Relaxed structures: I-42d CuAlS2(110) on C2/m SrBi2O4(100)

2 cells of CuAlS2(110) on 3 of SrBi2O4(100), with [1-10] along [011]; the film is strained by +1.5% and −0.7% in the plane and −0.4% along its normal. The learned potential PET-MAD placed the film on the substrate, for up to three pairs of terminations. DFT then relaxed up to 6 Å on each side of the interface, with the rest of the substrate held and the rest of the film rigid, and the same atoms of each slab alone.

The interface (20 Al, 24 Bi, 20 Cu, 48 O, 40 S and 12 Sr atoms), relaxed in r2SCAN+rVV10:
164
Lattice="4.3374 6.0357 0 -8.6748 6.0357 0 0 0 50.4" pbc="T T F"
Bi -2.168 3.102 7.234
Bi 2.169 3.102 7.234
Bi -2.168 9.137 7.234
O -4.334 3.734 7.532
O 0.003 3.734 7.532
O -4.334 9.77 7.532
O -6.504 5.21 7.578
O -2.167 5.21 7.578
O 2.171 5.21 7.578
Bi -4.338 5.894 7.66
Bi -0.001 5.894 7.66
Bi -4.338 11.93 7.66
O -2.166 2.382 9.129
O -6.504 8.418 9.129
O -2.166 8.418 9.129
O -4.337 5.843 9.673
O 0.001 5.843 9.673
O -4.337 11.879 9.673
Sr -4.336 3.428 10.293
Sr 0.001 3.428 10.293
Sr -4.336 9.464 10.293
Sr -6.505 6.593 10.814
Sr -2.167 6.593 10.814
Sr 2.17 6.593 10.814
O -2.169 4.189 11.442
O 2.169 4.189 11.442
O -2.169 10.224 11.442
O 0 1.597 11.982
O -4.337 7.633 11.982
O 0 7.633 11.982
Bi -2.169 4.112 13.457
Bi 2.169 4.112 13.457
Bi -2.169 10.148 13.457
O -4.337 4.797 13.604
O 0 4.797 13.604
O -6.506 6.28 13.61
O -2.169 6.28 13.61
O 2.169 6.28 13.61
O -4.337 10.832 13.604
Bi 0 0.891 13.896
Bi -4.337 6.927 13.896
Bi 0 6.927 13.896
Bi -4.337 3.786 16.785
Bi 0 3.786 16.785
Bi -4.337 9.822 16.785
O -2.169 4.433 17.072
O 2.169 4.433 17.072
O -4.337 5.916 17.078
O 0 5.916 17.078
O -2.169 10.468 17.072
O -4.337 11.951 17.078
Bi -6.506 6.6 17.224
Bi -2.169 6.6 17.224
Bi 2.169 6.6 17.224
O -4.337 3.08 18.699
O 0 3.08 18.699
O -4.337 9.115 18.699
O -2.161 6.486 19.217
O 2.163 6.473 19.226
O -6.496 6.613 19.261
Sr -2.192 4.063 19.836
Sr 2.14 4.114 19.897
Sr -2.132 10.224 19.942
Sr -0.023 7.209 20.341
Sr -0.059 1.203 20.37
Sr -4.216 7.276 20.35
O -0.087 4.824 20.935
O -4.229 4.935 21.054
O -4.353 10.879 21.064
O -2.061 2.249 21.527
O -2.198 8.264 21.473
O 1.35 2.581 22.157
O 2.185 5.428 22.7
Bi 0.248 4.436 22.889
O -6.694 5.52 22.914
O -0.085 6.941 22.891
O -4.629 7.221 22.918
Bi -4.451 5.105 23.097
Bi -4.403 10.585 23.091
Bi 1.936 7.489 23.397
Bi -1.841 7.959 23.473
Bi -6.612 7.46 23.866
O -0.116 0.327 24.406
O -2.493 6.086 24.375
S 1.386 5.748 25.891
S -5.258 5.692 25.998
Al -3.131 6.371 26.01
Al 3.501 6.463 26.038
S -0.882 2.714 26.123
S -3.218 8.673 26.157
Cu 1.088 3.704 26.601
Cu -1.231 9.645 26.64
S -1.974 5.662 27.844
Cu 0.275 6.265 27.81
Al -1.982 3.411 27.945
Cu -6.286 6.287 27.939
S -4.152 11.684 27.901
S -6.303 8.611 28.032
S 0.229 8.607 27.977
Al -4.195 9.433 28.019
S -0.91 2.64 29.791
Al 1.234 3.359 29.829
S -5.215 5.605 29.844
S 1.25 5.614 29.817
Cu -3.04 6.37 29.765
Cu 3.422 6.377 29.796
S -3.046 8.669 29.81
Al -0.894 9.382 29.802
S -6.334 8.631 31.643
S 0.172 8.631 31.643
Cu -1.991 3.358 31.666
S -1.966 5.652 31.69
Al -6.326 6.375 31.669
Al 0.18 6.375 31.669
Cu -4.16 9.393 31.666
S -4.135 11.688 31.69
Cu 1.261 3.355 33.523
S -5.219 5.651 33.503
S 1.287 5.651 33.503
Al -3.074 6.375 33.523
Al 3.433 6.375 33.523
Cu -0.908 9.391 33.523
S -0.914 2.595 33.55
S -3.082 8.631 33.55
Al -1.989 3.357 35.385
S -1.997 5.613 35.358
Cu -6.329 6.375 35.382
Cu 0.177 6.375 35.382
S -6.304 8.67 35.406
S 0.202 8.67 35.406
Al -4.158 9.393 35.385
S -4.165 11.649 35.358
S -0.882 2.633 37.219
Al 1.264 3.357 37.239
Cu -3.076 6.373 37.239
Cu 3.43 6.373 37.239
S -3.051 8.668 37.219
Al -0.905 9.393 37.239
S -5.251 5.613 37.266
S 1.255 5.613 37.266
S -1.975 5.656 39.1
Al -6.324 6.348 39.11
Al 0.182 6.348 39.11
S -6.315 8.612 39.075
S 0.191 8.612 39.075
S -4.144 11.692 39.1
Cu -1.984 3.362 39.152
Cu -4.152 9.398 39.152
S -5.176 5.582 40.897
S 1.33 5.582 40.897
S -0.801 2.639 40.986
Al -3.065 6.426 40.954
Al 3.441 6.426 40.954
S -2.969 8.674 40.986
Cu 1.568 3.254 41.141
Cu -0.601 9.29 41.141
Al -2.442 3.512 42.224
Cu -6.597 6.646 42.241
Cu -0.091 6.646 42.241
Al -4.611 9.548 42.224
S -2.046 5.625 42.772
S -4.215 11.661 42.772
S -6.311 8.627 43.155
S 0.195 8.627 43.155

The strained slab of I-42d CuAlS2(110) alone (20 Al, 20 Cu and 40 S atoms), relaxed in r2SCAN+rVV10:
80
Lattice="4.3374 6.0357 0 -8.6748 6.0357 0 0 0 30.72" pbc="T T F"
S -5.256 5.637 6.649
S 1.25 5.637 6.649
S -0.974 2.63 7.012
S -3.143 8.666 7.012
Cu 0.993 3.641 7.536
Cu -1.175 9.677 7.536
Al -3.53 6.545 7.559
Al 2.977 6.545 7.559
Cu -6.071 6.296 8.66
Cu 0.436 6.296 8.66
Al -1.988 3.421 8.842
S -1.898 5.673 8.818
Al -4.157 9.457 8.842
S -4.067 11.708 8.818
S -6.275 8.626 8.911
S 0.231 8.626 8.911
S -0.904 2.664 10.702
Al 1.254 3.357 10.704
S -5.246 5.621 10.733
S 1.26 5.621 10.733
Cu -3.07 6.4 10.664
Cu 3.437 6.4 10.664
S -3.072 8.699 10.702
Al -0.915 9.393 10.704
S -6.346 8.654 12.546
S 0.16 8.654 12.546
Cu -2.003 3.381 12.569
S -1.978 5.675 12.594
Al -6.338 6.398 12.573
Al 0.168 6.398 12.573
Cu -4.172 9.416 12.569
S -4.147 11.711 12.594
Cu 1.249 3.378 14.426
S -5.231 5.674 14.407
S 1.275 5.674 14.407
Al -3.086 6.398 14.427
Al 3.421 6.398 14.427
Cu -0.92 9.414 14.426
S -0.926 2.618 14.454
S -3.094 8.654 14.454
Al -2.001 3.38 16.288
S -2.009 5.636 16.262
Cu -6.341 6.398 16.285
Cu 0.165 6.398 16.285
S -6.316 8.693 16.309
S 0.19 8.693 16.309
Al -4.17 9.415 16.288
S -4.177 11.672 16.262
S -0.894 2.656 18.122
Al 1.252 3.38 18.142
Cu -3.088 6.396 18.142
Cu 3.418 6.396 18.142
S -3.063 8.691 18.122
Al -0.917 9.415 18.142
S -5.263 5.636 18.169
S 1.243 5.636 18.169
S -1.987 5.679 20.003
Al -6.336 6.37 20.014
Al 0.17 6.37 20.014
S -6.327 8.635 19.978
S 0.179 8.635 19.978
S -4.156 11.715 20.003
Cu -1.996 3.385 20.055
Cu -4.164 9.421 20.055
S -5.188 5.604 21.8
S 1.318 5.605 21.8
S -0.812 2.662 21.889
Al -3.077 6.449 21.857
Al 3.429 6.449 21.857
S -2.981 8.697 21.889
Cu 1.556 3.277 22.044
Cu -0.613 9.313 22.044
Al -2.454 3.535 23.127
Cu -6.609 6.669 23.144
Cu -0.103 6.669 23.144
Al -4.623 9.571 23.127
S -2.058 5.648 23.675
S -4.227 11.684 23.675
S -6.323 8.65 24.059
S 0.183 8.65 24.059
